Relaxed structures: amorphous SiO2/HfO2 with an oxide layer of 75% La and 25% Sr

Each slab has the added oxide between SiO2 below and HfO2 above. Learned potentials melted, quenched and relaxed it. DFT then relaxed only its middle, for up to 12 steps.

A slab (Hf24La6O107Si24Sr2), relaxed in r2SCAN:
163
Lattice="10.5 0 0 0 10.5 0 0 0 29" pbc="T T F"
O 6.786 10.088 5.228
O 9.535 0.22 5.433
O 4.285 0.281 5.421
O 1.712 0.873 5.356
O 4.627 8.132 5.487
O 4.343 5.45 5.734
O 7.779 2.079 5.787
O 3.583 2.873 5.779
O 2.183 6.984 5.802
Si 5.308 9.598 5.838
Si 8.001 0.454 5.965
Si 3.167 1.306 5.988
O 9.868 6.897 6.112
Si 0.483 0.132 6.168
Si 3.774 6.914 6.199
O 8.024 4.979 6.378
O 0.832 9.074 6.441
Si 4.42 4.039 6.562
Si 0.841 7.464 6.59
Si 7.532 3.424 6.711
O 5.934 3.531 6.769
Si 8.569 6.41 7.001
O 7.524 7.674 7.243
O 5.565 9.463 7.435
O 7.997 10.326 7.495
O 0.487 0.898 7.614
O 3.092 1.121 7.594
O 3.866 6.94 7.843
Si 7.041 9.083 7.997
O 8.294 2.97 8.062
O 3.903 4.361 8.076
O 1.005 6.893 8.114
O 9.058 6.115 8.512
Si 1.804 0.98 8.559
Si 3.947 5.738 8.95
O 5.511 5.761 9.274
Si 10.34 6.851 9.287
O 2.398 10.07 9.259
O 1.646 2.179 9.644
O 6.921 8.848 9.628
Si 8.069 2.798 9.702
O 10.094 8.431 9.753
O 4.386 8.278 10.079
O 7.584 1.373 10.177
O 2.949 5.742 10.169
O 7.091 3.984 10.352
O 9.444 3.197 10.525
Si 3.101 9.241 10.458
Si 6.105 5.173 10.641
Si 5.925 8.051 10.648
O 0.242 6.074 10.654
O 0.682 0.327 10.984
Si 0.266 9.219 11.042
O 6.651 6.636 11.121
Si 1.443 1.754 11.205
O 1.789 8.522 11.18
O 4.846 4.64 11.6
O 3.706 10.141 11.648
Si 3.425 5.481 11.701
O 2.907 1.99 11.901
Si 9.581 3.216 12.147
La 7.728 0.146 12.2
Si 0.579 5.756 12.229
O 5.864 8.659 12.194
O 0.546 2.485 12.35
O 3.798 6.917 12.317
O 9.85 9.229 12.338
O 2.048 4.914 12.354
Si 3.904 0.917 12.651
O 9.9 4.719 12.726
O 5.434 1.318 12.901
O 8.448 2.497 13.016
Si 5.039 7.563 13.199
O 0.645 6.918 13.3
O 5.89 6.405 13.833
La 1.795 8.973 13.931
O 3.217 0.573 14.075
La 6.255 3.397 14.336
O 4.145 8.351 14.304
O 7.567 10.28 14.339
La 2.107 3.113 14.775
O 4.182 4.084 14.762
La 5.493 10.232 15.343
Sr 9.924 6.498 15.471
O 1 8.385 15.833
Sr 9.044 0.885 15.868
O 0.973 1.491 15.871
O 1.263 4.908 15.912
La 4.643 6.23 15.887
O 6.745 4.927 15.974
O 6.474 1.78 16.099
O 6.02 8.135 16.297
O 2.77 3.076 17.632
O 2.821 6.818 17.652
O 0.044 10.198 17.664
O 2.645 10.164 17.736
O 8.111 3.087 17.808
O 0.254 3.207 17.838
O 0.239 6.636 17.761
O 8.062 6.756 17.787
O 7.889 10.203 17.799
O 5.41 10.316 17.758
Hf 1.309 1.385 17.884
Hf 1.393 4.889 17.93
Hf 6.993 4.881 17.926
Hf 1.304 8.499 17.875
Hf 6.665 8.47 18.114
Hf 6.568 1.567 18.186
O 5.448 6.192 18.267
O 5.566 3.479 18.364
Hf 3.865 3.04 19.327
Hf 3.975 10.197 19.277
Hf 9.277 10.176 19.331
Hf 9.404 3.173 19.375
Hf 9.376 6.696 19.355
Hf 3.885 6.835 19.355
O 10.427 1.385 19.503
O 5.136 8.473 19.458
O 10.452 8.46 19.468
O 5.093 1.401 19.612
O 0.026 4.953 19.577
O 2.593 1.419 19.733
O 2.896 4.934 19.66
O 2.609 8.451 19.747
O 7.888 1.429 19.806
O 7.959 4.937 19.788
O 7.936 8.43 19.819
O 3.81 3.186 21.46
O 9.061 3.183 21.456
O 3.811 6.685 21.459
O 9.06 6.681 21.457
O 3.81 10.184 21.459
O 9.06 10.181 21.457
O 1.282 3.183 21.655
O 6.533 3.182 21.654
O 1.283 6.684 21.654
O 6.531 6.682 21.652
O 1.282 10.184 21.654
O 6.531 10.182 21.652
Hf 2.395 1.434 21.943
Hf 7.645 1.432 21.939
Hf 2.395 4.935 21.943
Hf 7.646 4.932 21.939
Hf 2.396 8.434 21.942
Hf 7.645 8.433 21.939
Hf 5.06 3.182 23.044
Hf 10.308 3.182 23.043
Hf 5.059 6.681 23.043
Hf 10.307 6.681 23.042
Hf 5.059 10.181 23.044
Hf 10.309 10.181 23.043
O 3.761 1.435 23.417
O 9.011 1.435 23.414
O 3.761 4.939 23.419
O 9.011 4.934 23.415
O 3.762 8.435 23.418
O 9.011 8.433 23.414
O 0.953 1.432 23.467
O 6.204 1.432 23.465
O 0.952 4.932 23.465
O 6.204 4.931 23.465
O 0.953 8.433 23.466
O 6.204 8.431 23.462

A slab (Hf24La6O107Si24Sr2), relaxed in r2SCAN:
163
Lattice="10.5 0 0 0 10.5 0 0 0 29" pbc="T T F"
O 10.209 9.089 5.147
O 7.659 10.104 5.138
O 9.969 1.146 5.235
O 5.078 9.391 5.212
O 5.818 1.536 5.252
O 4.571 6.675 5.328
O 2.568 8.235 5.347
O 1.618 2.688 5.498
Si 6.171 0 5.713
O 4.926 4.071 5.699
O 2.42 5.132 5.739
Si 9.177 10.267 5.668
Si 4.148 8.184 5.802
O 7.561 3.459 5.887
Si 1.2 8.951 5.861
O 1.77 10.483 5.873
Si 0.911 1.338 6.004
Si 6.017 2.934 6.091
Si 4.015 5.354 6.116
Si 1.333 4.062 6.332
O 10.188 4.301 6.339
Si 8.727 3.839 6.976
O 0.701 8.116 7.166
O 6.209 0.022 7.343
O 9.097 10.41 7.308
O 4.386 8.223 7.424
O 0.667 1.459 7.603
O 5.759 2.565 7.662
O 4.184 5.686 7.725
O 8.077 5.046 7.837
O 8.884 2.545 7.949
O 1.819 3.884 7.854
Si 9.695 1.157 8.194
Si 5.887 1.155 8.453
Si 4.749 7.035 8.485
O 6.361 6.863 8.695
Si 0.97 7.788 8.7
O 1.232 6.227 8.816
O 4.302 1.034 8.943
Si 7.285 5.621 9.147
Si 1.63 4.721 9.222
O 10.146 8.367 9.378
O 2.208 8.599 9.365
O 9.729 0.513 9.709
O 6.8 0.848 9.753
O 6.354 4.559 9.927
O 4.289 7.406 10.003
O 0.315 4.231 10.103
O 2.959 4.689 10.118
O 8.257 6.301 10.251
Si 3.807 1.096 10.461
Si 10.068 9.576 10.474
Si 3.198 8.497 10.646
O 2.564 2.04 10.887
O 3.752 10.043 10.972
Si 6.543 1.174 11.345
O 5.029 1.887 11.275
La 4.72 4.535 11.334
O 8.882 8.799 11.386
O 0.821 9.626 11.434
Si 8.778 7.147 11.505
Si 0.062 4.765 11.619
O 10.329 6.401 11.632
O 7.584 2.362 11.658
O 2.949 7.916 12.118
Si 2.104 2.718 12.333
O 1.409 4.229 12.389
O 9.284 4.165 12.409
O 6.438 0.094 12.504
O 0.906 1.734 12.745
O 8.069 6.999 12.927
Si 8.213 3.067 12.954
O 3.407 2.948 13.262
La 0.894 8.061 13.257
La 4.178 9.951 13.734
O 7.082 3.814 13.826
O 9.007 1.962 13.852
Si 10.48 1.258 13.978
O 10.284 10.15 14.051
Sr 7.735 9.345 14.269
O 0.399 6.036 14.448
O 5.353 8.642 14.749
La 8.601 5.786 14.94
O 2.202 9.082 14.915
La 5.146 3.064 15.193
O 0.815 1.648 15.31
La 1.429 4.351 15.57
O 4.359 0.979 15.742
O 8.755 7.819 15.84
O 3.854 4.71 15.917
Hf 0.85 10.113 16.051
O 9.758 4.32 16.355
O 9.394 10.377 16.512
Sr 3.737 7.885 16.641
O 0.612 8.581 17.418
O 2.147 0.037 17.494
O 5.145 2.909 17.528
O 2.054 5.754 17.545
O 7.446 5.766 17.539
Hf 3.901 1.037 17.723
Hf 9.038 8.323 17.723
O 2.593 2.827 17.756
O 7.401 9.753 17.797
O 7.874 2.7 17.881
Hf 8.791 0.864 18.148
Hf 8.935 4.52 18.148
Hf 3.815 4.605 18.054
O 4.59 9.588 18.133
O 4.753 6.441 18.209
O 0.018 1.692 18.473
O 9.742 6.581 18.59
Hf 1.221 9.712 19.227
O 9.739 9.739 19.173
Hf 6.327 2.754 19.303
O 0.045 4.307 19.327
Hf 1.101 6.14 19.256
Hf 6.381 6.096 19.258
Hf 6.162 9.801 19.328
O 5.106 1.152 19.394
Hf 1.373 2.739 19.364
O 5.175 4.388 19.586
O 7.209 7.943 19.692
O 2.307 0.921 19.848
O 7.562 0.943 19.834
O 7.675 4.459 19.844
O 2.501 4.552 19.803
O 2.05 7.949 19.753
O 1.126 2.702 21.468
O 6.376 2.704 21.472
O 1.131 6.205 21.47
O 6.379 6.202 21.471
O 1.129 9.707 21.471
O 6.379 9.705 21.472
O 3.654 2.704 21.67
O 8.905 2.703 21.667
O 3.658 6.202 21.668
O 8.907 6.203 21.665
O 3.657 9.704 21.668
O 8.906 9.703 21.674
Hf 2.544 0.952 21.953
Hf 7.794 0.953 21.957
Hf 2.544 4.453 21.954
Hf 7.793 4.453 21.954
Hf 2.546 7.953 21.954
Hf 7.795 7.953 21.956
Hf 5.129 2.703 23.059
Hf 10.381 2.702 23.055
Hf 5.132 6.201 23.058
Hf 10.38 6.202 23.055
Hf 5.131 9.703 23.057
Hf 10.383 9.702 23.059
O 1.179 0.954 23.427
O 6.427 0.955 23.43
O 1.176 4.453 23.425
O 6.427 4.452 23.428
O 1.178 7.954 23.426
O 6.428 7.951 23.428
O 3.986 0.954 23.481
O 9.238 0.955 23.483
O 3.985 4.454 23.483
O 9.235 4.453 23.478
O 3.987 7.954 23.48
O 9.237 7.95 23.482

A slab (Hf24La6O107Si24Sr2), relaxed in r2SCAN:
163
Lattice="10.5 0 0 0 10.5 0 0 0 30" pbc="T T F"
O 7.376 3.233 5.237
O 6.539 0.26 5.645
Si 7.037 1.801 6.022
O 9.09 5.178 6.137
O 6.461 5.6 6.191
Si 7.638 4.477 6.277
O 8.537 1.467 6.55
O 10.352 9.984 6.606
O 4.227 7.091 6.65
O 6.605 8.215 6.709
O 0.634 2.072 6.83
O 5.668 2.308 6.761
O 10.481 7.232 6.865
Si 6.073 9.755 6.861
Si 5.798 6.813 7.02
O 4.453 9.65 6.998
Si 9.944 0.983 7.136
O 2.06 8.692 7.132
O 3.15 3.108 7.227
O 0.946 4.693 7.238
Si 10.15 5.696 7.262
Si 0.469 8.68 7.382
Si 3.575 8.362 7.468
Si 1.544 3.213 7.568
O 7.687 3.846 7.775
Si 4.573 2.698 7.887
O 6.627 10.364 8.277
O 5.784 6.479 8.627
O 9.738 0.863 8.737
O 4.537 1.378 8.843
O 5.279 3.87 8.802
O 9.519 5.755 8.755
O 0.088 8.867 8.964
O 3.736 7.984 9.057
O 1.504 2.949 9.155
Si 6.876 3.673 9.16
Si 5.978 0.838 9.409
O 6.979 2.128 9.664
Si 4.829 7.02 9.827
Si 10.442 10.307 9.787
O 7.391 4.811 10.176
Si 8.75 5.725 10.152
O 1.165 0.686 10.455
O 5.86 8.035 10.549
Si 1.698 2.248 10.614
O 8.527 7.258 10.604
O 5.834 0.137 10.849
O 4.275 5.914 10.82
O 9.63 9.766 11.087
O 3.133 2.556 11.223
O 9.623 4.947 11.226
Si 6.039 9.212 11.579
Si 8.894 8.413 11.664
O 0.778 3.084 11.751
O 1.594 6.349 12.049
O 7.54 9.116 12.234
La 3.066 4.65 12.259
Si 10.04 3.932 12.401
O 9.848 7.766 12.813
O 4.938 9.084 12.771
O 8.987 2.986 13.096
Si 0.55 6.677 13.197
O 6.377 6.883 13.518
O 10.398 5.12 13.552
La 7.136 4.674 13.98
Si 5.45 8.076 13.991
Sr 9.998 0.654 14.094
Sr 4.657 0.882 14.64
O 2.41 3.535 14.568
O 1.169 7.063 14.618
O 6.367 2.622 14.663
O 1.847 0.854 14.795
O 4.107 7.436 14.757
O 6.031 9.238 14.972
Si 2.128 2.261 15.571
O 5.471 5.303 15.711
O 9.034 1.402 16.044
O 8.139 4.402 15.963
La 0.723 4.947 15.963
Si 4.417 6.436 16.045
O 10.21 9.324 16.167
Hf 7.498 2.45 16.333
La 2.018 8.613 16.372
O 0.864 2.709 16.504
O 3.398 1.986 16.582
O 3.961 9.897 16.614
O 2.97 6.073 16.714
O 7.744 8.135 16.762
O 10.081 6.735 16.918
O 6.337 0.847 17.008
Si 9.351 8.215 16.962
Hf 5.963 9.325 16.967
O 5.065 7.409 17.227
La 7.015 5.848 17.731
La 10.368 1.076 18.119
Hf 3.507 0.855 18.262
O 7.655 2.865 18.371
O 1.811 10.105 18.355
O 4.996 4.921 18.64
O 9.609 8.36 18.574
O 1.434 4.921 18.724
O 8.353 0.041 18.823
O 1.756 7.506 18.786
O 5.216 10.014 18.821
O 8.87 5.256 18.853
Hf 3.274 5.95 18.898
Hf 6.701 1.128 19.239
O 2.148 2.07 19.204
O 4.836 2.082 19.248
Hf 10.47 6.435 19.22
O 6.981 7.905 19.706
O 10.127 2.594 19.907
O 3.95 7.317 20.126
Hf 8.527 3.781 20.231
Hf 1.551 9.07 20.226
Hf 8.636 9.065 20.244
Hf 1.401 3.533 20.257
Hf 5.271 3.766 20.304
Hf 5.25 8.742 20.384
O 3.31 4.634 20.623
O 10.463 10.267 20.643
O 6.937 2.474 20.715
O 6.835 5.011 20.716
O 10.385 7.707 20.737
O 3.339 10.011 20.71
O 10.388 4.981 20.81
O 6.855 10.228 20.835
O 1.626 3.784 22.405
O 5.12 3.785 22.404
O 8.623 3.789 22.399
O 1.62 9.035 22.402
O 5.129 9.037 22.4
O 8.619 9.037 22.402
O 1.622 1.06 22.602
O 5.125 1.06 22.595
O 8.623 1.065 22.586
O 1.625 6.31 22.597
O 5.123 6.312 22.593
O 8.622 6.313 22.595
Hf 3.374 5.195 22.889
Hf 6.872 5.197 22.884
Hf 10.373 5.199 22.885
Hf 3.372 10.448 22.885
Hf 6.875 10.445 22.884
Hf 10.37 10.447 22.885
Hf 1.623 2.533 23.989
Hf 5.125 2.53 23.986
Hf 8.623 2.531 23.981
Hf 1.623 7.781 23.985
Hf 5.124 7.781 23.984
Hf 8.622 7.782 23.986
O 3.375 1.382 24.412
O 6.877 1.38 24.409
O 10.368 1.384 24.412
O 3.372 3.823 24.363
O 6.871 3.822 24.355
O 10.371 3.825 24.356
O 3.375 6.634 24.413
O 6.871 6.631 24.412
O 10.373 6.633 24.411
O 3.373 9.075 24.354
O 6.872 9.074 24.36
O 10.368 9.075 24.357

A slab (Hf24La6O107Si24Sr2), relaxed in r2SCAN:
163
Lattice="10.5 0 0 0 10.5 0 0 0 30" pbc="T T F"
O 6.931 1.698 5.455
O 6.355 4.455 5.685
O 7.755 9.486 5.68
O 8.863 3.273 5.804
O 6.727 7.056 5.955
O 9.401 7.14 6.043
Si 7.271 3.165 6.099
Si 6.895 0.259 6.257
O 0.881 2.665 6.293
Si 8.002 7.991 6.341
O 5.298 10.439 6.259
O 4.234 6.1 6.37
Si 5.842 5.8 6.5
O 1.516 6.285 6.508
O 3.029 1.208 6.877
Si 10.006 3.238 6.942
O 3.01 3.944 6.9
Si 10.464 6.344 7.049
Si 2.876 5.554 7.093
Si 2.219 2.569 7.211
O 10.113 4.796 7.388
Si 4.367 0.51 7.463
O 7.133 3.147 7.712
O 7.339 0.576 7.816
O 8.03 8.326 7.926
O 6.109 5.636 8.088
O 9.803 2.257 8.26
O 5.075 1.674 8.365
O 4.183 9.731 8.425
O 10.271 7.116 8.473
Si 6.678 1.872 8.583
O 2.779 5.827 8.693
O 1.797 2.549 8.791
Si 8.895 7.682 9.131
Si 0.311 2.545 9.523
Si 6.424 5.683 9.664
O 7.83 6.507 9.773
Si 3.706 9.684 9.927
O 2.226 10.338 10.007
O 7.047 1.51 10.095
Si 3.406 6.504 10.094
O 3.386 8.146 10.184
O 10.405 3.901 10.345
O 5.024 6.259 10.318
O 6.458 4.209 10.426
O 9.422 8.523 10.37
O 0.307 1.391 10.669
O 4.776 0.016 10.825
Si 6.187 0.768 11.244
Si 1.584 0.61 11.275
O 2.496 6.223 11.381
La 0.663 7.943 11.637
O 4.055 3.947 11.653
O 2.782 1.606 11.776
Si 5.709 3.711 11.813
Si 10.395 4.083 11.988
O 6.977 10.103 12.001
O 5.794 2.089 12.136
Si 2.883 3.097 12.387
O 1.414 3.666 12.428
O 10.381 5.682 12.48
O 1.393 10.06 12.467
O 9.256 3.373 12.812
O 6.162 4.553 13.086
O 4.958 8.641 13.145
Si 6.485 9.232 13.32
Sr 4.231 6.226 13.414
O 7.563 8.185 13.793
La 3.79 0.087 13.912
O 3.394 2.795 13.884
Si 0.229 6.078 14.078
O 0.084 7.707 14.079
O 6.217 10.456 14.383
O 1.775 5.848 14.491
La 7.901 3.893 14.649
O 9.602 5.515 15.105
O 8.547 1.482 15.441
Si 3.839 2.918 15.453
O 2.436 9.803 15.451
O 4.853 1.667 15.577
O 4.531 4.362 15.679
La 8.378 7.714 15.811
O 6.694 5.922 15.937
La 1.873 7.713 16.039
Hf 6.811 0.967 16.064
O 4.126 6.83 16.082
Sr 0.646 0.802 16.311
O 2.523 2.682 16.343
Si 5.19 5.685 16.48
O 6.869 3.024 16.8
O 10.295 8.817 16.904
O 6.925 9.635 16.879
O 5.209 5.199 18.07
O 1.031 2.181 18.495
La 3.048 3.697 18.457
O 8.22 7.61 18.504
O 1.803 7.585 18.553
O 1.509 10.109 18.639
O 4.83 10.35 18.606
O 8.459 2.252 18.695
O 5.04 2.55 18.743
Hf 6.769 3.611 18.724
O 4.952 7.834 18.72
Hf 6.633 9.131 18.798
O 8.555 10.077 18.819
O 8.627 4.862 18.889
Hf 10.198 8.959 18.889
Hf 10.073 3.457 19.011
O 0.921 4.924 19.142
Hf 3.291 9.106 19.103
Hf 5 6.4 20.122
Hf 8.24 6.444 20.114
Hf 1.46 1.038 20.213
Hf 4.928 1.198 20.202
O 6.583 5.201 20.242
O 3.325 5.323 20.164
Hf 1.643 6.442 20.188
Hf 8.406 0.976 20.272
O 10.191 7.448 20.448
O 6.628 10.462 20.369
O 10.273 10.43 20.51
O 3.081 2.447 20.581
O 6.756 2.478 20.636
O 6.715 7.755 20.645
O 3.197 10.451 20.565
O 10.184 2.571 20.729
O 3.224 7.809 20.705
O 1.448 1.339 22.325
O 4.95 1.34 22.325
O 8.446 1.334 22.322
O 1.442 6.588 22.323
O 4.949 6.59 22.32
O 8.451 6.583 22.321
O 1.449 3.865 22.514
O 4.948 3.866 22.511
O 8.448 3.859 22.517
O 1.448 9.114 22.514
O 4.948 9.116 22.512
O 8.45 9.111 22.514
Hf 3.198 2.749 22.806
Hf 6.697 2.747 22.807
Hf 10.198 2.746 22.806
Hf 3.196 8 22.803
Hf 6.697 7.998 22.802
Hf 10.197 7.994 22.807
Hf 1.448 0.081 23.907
Hf 4.949 0.083 23.905
Hf 8.448 0.08 23.905
Hf 1.447 5.332 23.905
Hf 4.948 5.333 23.902
Hf 8.448 5.331 23.905
O 3.198 1.374 24.277
O 6.698 1.373 24.281
O 10.196 1.371 24.277
O 3.199 4.183 24.331
O 6.695 4.184 24.332
O 10.199 4.181 24.332
O 3.196 6.624 24.273
O 6.697 6.625 24.273
O 10.195 6.622 24.282
O 3.199 9.432 24.333
O 6.697 9.432 24.328
O 10.199 9.431 24.333

A slab (Hf24La6O107Si24Sr2), relaxed in r2SCAN:
163
Lattice="10.5 0 0 0 10.5 0 0 0 30" pbc="T T F"
O 0.493 5.216 5.361
O 2.573 7.153 5.549
O 10.473 7.84 5.804
O 10.097 2.412 5.965
Si 1.056 6.641 5.987
O 5.292 7.533 6.069
O 3.752 9.564 6.101
O 7.954 8.522 6.214
Si 0.107 3.94 6.353
O 7.368 5.939 6.429
Si 3.743 7.962 6.401
O 5.491 1.182 6.567
Si 6.806 7.455 6.684
O 10.063 10.273 6.691
O 2.925 1.389 6.84
Si 9.496 8.738 6.756
Si 4.159 0.345 6.993
O 8.011 1.134 7.101
Si 9.605 1.288 7.073
O 1.523 3.655 7.057
O 6.892 3.44 7.221
O 9.396 4.462 7.291
Si 6.64 1.864 7.499
Si 7.82 4.749 7.454
O 1.114 6.364 7.579
Si 2.595 2.684 7.731
O 3.906 3.559 8.05
O 3.295 7.754 7.966
O 6.683 7.696 8.296
O 9.544 8.254 8.317
O 5.128 5.672 8.518
O 4.412 10.347 8.53
O 10.08 1.79 8.567
Si 2.109 6.927 8.711
O 7.615 5.301 8.973
O 6.284 1.548 9.064
O 2.072 2.208 9.167
Si 4.027 4.717 9.171
Si 6.416 6.373 9.181
O 2.705 5.628 9.458
Si 0.666 1.399 9.658
O 1.158 7.797 9.749
Si 10.31 8.75 9.675
Si 5.42 0.327 9.793
O 0.501 10.268 9.791
O 6.497 9.68 10.366
O 4.518 4.061 10.531
O 6.624 7.024 10.635
O 9.015 8.621 10.688
O 4.731 1.041 11.049
Si 7.384 8.451 11.007
O 0.48 2.165 11.062
O 8.43 2.841 11.38
Sr 2.868 2.633 11.808
La 6.247 2.93 11.833
Si 9.793 2.663 12.149
O 7.346 8.248 12.625
O 10.364 4.054 12.808
O 9.84 1.461 13.228
O 6.249 5.783 13.196
O 4.281 3.916 13.283
O 8.839 6.139 13.404
Si 7.415 6.892 13.534
Si 10.173 5.314 13.858
O 1.006 6.192 13.913
O 1.828 2.06 13.976
O 6.64 2.507 14.034
Si 4.987 5.135 14.041
Si 0.47 1.325 14.416
O 3.928 6.2 14.592
O 0.682 10.266 14.846
O 7.188 7.404 15.058
Sr 2.344 4.112 15.252
La 1.578 8.017 15.299
O 10.064 4.711 15.383
Si 6.322 2.981 15.518
O 5.633 4.511 15.463
O 10.192 1.975 15.736
O 3.798 8.759 15.933
O 9.69 7.984 16.1
Si 8.143 7.66 16.382
O 5.407 2.027 16.459
O 7.675 3.106 16.46
La 4.676 6.861 16.728
La 3.708 0.42 16.763
Hf 9.544 3.59 16.948
O 2.13 2.172 16.985
La 9.938 10.398 16.985
O 2.574 5.745 17.112
O 7.547 9.056 17.061
O 7.718 6.426 17.336
O 1.585 9.429 17.319
O 9.808 2.099 18.326
O 0.502 4.272 18.571
O 5.495 0.156 18.704
La 6.951 2.276 18.699
O 8.425 4.26 18.694
Hf 1.531 2.26 18.805
O 3.192 7.628 18.841
O 5.751 4.389 18.91
O 5.758 7.437 18.895
Hf 1.979 5.731 19
O 0.643 7.38 19.027
Hf 6.911 9.181 18.982
O 0.573 0.308 19.128
O 2.996 0.787 19.216
O 8.26 0.102 19.294
Hf 7.223 5.86 19.258
Hf 1.77 9.128 19.305
O 2.895 3.677 19.444
O 8.222 7.821 19.669
Hf 9.696 3.98 20.365
Hf 4.474 0.354 20.479
Hf 9.695 0.783 20.512
Hf 4.524 4.171 20.478
Hf 4.43 7.521 20.484
O 3.314 5.841 20.601
Hf 9.876 7.285 20.582
O 8.449 2.391 20.699
O 5.36 2.232 20.787
O 8.573 5.63 20.773
O 3.239 9.225 20.803
O 0.583 2.342 20.883
O 0.602 5.617 20.933
O 5.854 9.261 20.908
O 5.834 5.848 20.988
O 0.294 9.176 20.959
O 4.615 0.502 22.617
O 9.866 0.499 22.613
O 4.615 4.006 22.62
O 9.867 4 22.609
O 4.615 7.502 22.62
O 9.864 7.5 22.61
O 1.895 0.498 22.817
O 7.145 0.498 22.804
O 1.897 3.997 22.814
O 7.146 3.998 22.805
O 1.896 7.5 22.815
O 7.142 7.496 22.811
Hf 0.783 2.248 23.099
Hf 6.03 2.248 23.095
Hf 0.783 5.748 23.095
Hf 6.028 5.746 23.103
Hf 0.782 9.248 23.098
Hf 6.03 9.248 23.097
Hf 3.369 0.498 24.205
Hf 8.616 0.496 24.195
Hf 3.368 3.998 24.206
Hf 8.618 3.996 24.194
Hf 3.368 7.498 24.207
Hf 8.619 7.495 24.196
O 2.223 2.249 24.631
O 7.472 2.246 24.618
O 4.665 2.252 24.571
O 9.914 2.251 24.569
O 2.222 5.749 24.626
O 4.665 5.749 24.581
O 7.473 5.744 24.624
O 9.914 5.746 24.567
O 2.224 9.249 24.63
O 7.474 9.249 24.619
O 9.915 9.245 24.57
O 4.667 9.251 24.576

A slab (Hf24La6O107Si24Sr2), relaxed in r2SCAN:
163
Lattice="10.5 0 0 0 10.5 0 0 0 29" pbc="T T F"
O 1.396 0.926 5.042
O 4.021 1.155 5.084
O 2.792 8.955 5.089
O 6.609 2.054 5.238
O 0.823 3.657 5.348
Si 2.76 0.124 5.503
O 9.337 1.757 5.49
O 4.261 6.503 5.539
O 4.731 3.863 5.613
Si 0.438 2.083 5.732
Si 5.057 2.26 5.77
O 1.676 6.366 5.937
Si 2.963 7.455 5.92
O 9.622 5.495 6.149
Si 7.914 2.068 6.243
Si 0.707 5.04 6.286
Si 5.08 5.308 6.338
O 6.716 5.609 6.35
O 8.079 3.522 6.947
Si 8.201 5.135 6.919
O 2.84 0.066 7.122
O 0.707 1.94 7.314
O 7.493 1.018 7.433
O 5.08 1.998 7.383
O 3.342 8.028 7.397
O 5.368 9.921 7.697
O 1.086 4.467 7.798
O 4.499 5.243 7.867
Si 3.788 9.513 7.89
Si 6.01 0.874 8.112
O 8.447 5.785 8.376
O 10.142 7.819 8.393
Si 0.792 3.009 8.517
Sr 9.135 9.816 8.815
O 9.841 2.995 9.199
Si 9.301 6.836 9.27
Si 4.57 5.577 9.488
O 3.468 9.678 9.477
O 1.944 2.74 9.581
O 6.072 0.946 9.707
O 5.972 6.413 9.796
O 3.317 6.304 10.086
O 8.1 7.643 10.09
O 4.794 4.106 10.26
O 10.145 5.951 10.418
O 8.429 1.413 10.612
O 10.365 9.927 10.631
Si 9.511 2.597 10.71
Si 3.213 9.989 11.04
Si 6.875 1.345 11.056
Si 1.889 2.318 11.144
Si 6.94 6.818 11.057
O 2.828 1.04 11.28
O 0.312 2.066 11.488
O 8.933 3.829 11.549
O 6.527 2.774 11.64
Si 5.446 4.008 11.735
O 2.054 9.099 11.737
Si 9.489 5.363 11.802
Sr 1.987 6.48 11.925
O 4.516 9.71 11.921
Si 0.435 9.479 12.01
O 2.296 3.509 12.131
O 5.981 5.486 12.132
O 8.178 6.234 12.102
O 6.424 8.005 12.085
O 6.867 0.19 12.176
Si 5.911 9.436 12.656
O 0.015 8.113 12.819
O 0.073 5.278 12.947
O 4.627 3.487 13.01
O 0.066 0.015 13.252
Si 3.116 3.371 13.58
La 9.062 1.873 14.123
O 5.947 9.332 14.239
O 2.714 4.762 14.34
La 6.772 6.391 14.296
O 2.843 2.054 14.403
Hf 10.228 9.018 14.669
O 8.287 4.447 14.9
O 8.968 7.413 15.144
La 0.199 4.975 15.254
O 1.641 9.165 15.307
O 0.096 2.7 15.424
O 9.142 10.471 15.446
O 5.496 4.498 15.527
O 4.844 7.087 15.53
O 1.898 6.596 15.971
O 7.597 1.958 16.087
Hf 3.739 5.454 16.079
Hf 7.097 3.886 16.412
La 5.095 9.219 16.402
La 1.96 1.6 16.511
Si 1.732 8.098 16.548
O 3.093 3.651 16.992
O 7.325 5.919 17.136
O 0.177 8.311 17.142
Hf 8.805 7.269 17.185
O 3.878 0.411 17.44
Hf 8.537 0.66 17.385
O 7.684 9.068 17.386
O 10.071 5.654 17.542
O 2.941 8.462 17.52
O 0.003 0.277 17.857
O 3.785 5.752 18.058
O 6.693 3.804 18.41
O 6.778 0.5 18.588
O 8.67 2.143 18.724
O 2.347 2.171 18.978
Hf 3.479 3.885 18.99
O 5.882 7.477 18.968
O 8.513 7.307 19.227
Hf 0.21 9.37 19.227
Hf 6.911 5.695 19.283
Hf 3.626 0.739 19.39
Hf 7.023 9.069 19.395
Hf 0.005 5.737 19.494
O 0.958 7.473 19.451
O 4.888 2.318 19.579
La 3.504 7.443 19.598
Hf 6.979 2.202 19.669
O 1.778 4.8 19.898
O 8.688 4.832 20.035
O 5.109 9.745 20.04
O 8.856 9.819 19.994
O 1.963 9.951 19.966
O 5.164 4.953 20.073
O 3.501 0.868 21.639
O 6.991 0.868 21.64
O 10.491 0.868 21.637
O 3.499 6.117 21.638
O 6.993 6.118 21.638
O 10.496 6.119 21.637
O 3.498 3.587 21.828
O 7 3.588 21.83
O 10.496 3.588 21.826
O 3.495 8.838 21.837
O 6.99 8.837 21.839
O 10.492 8.839 21.84
Hf 1.747 4.702 22.115
Hf 5.248 4.705 22.115
Hf 8.747 4.702 22.116
Hf 1.743 9.95 22.121
Hf 5.243 9.955 22.127
Hf 8.74 9.951 22.123
Hf 3.495 2.116 23.222
Hf 6.995 2.117 23.224
Hf 10.494 2.115 23.22
Hf 3.494 7.363 23.226
Hf 6.99 7.362 23.227
Hf 10.492 7.362 23.227
O 1.744 0.816 23.593
O 5.244 0.82 23.603
O 8.741 0.817 23.596
O 1.744 3.258 23.64
O 5.246 3.262 23.641
O 8.748 3.26 23.646
O 1.743 6.063 23.593
O 5.244 6.065 23.597
O 8.744 6.065 23.595
O 1.743 8.505 23.649
O 5.241 8.509 23.655
O 8.739 8.506 23.651
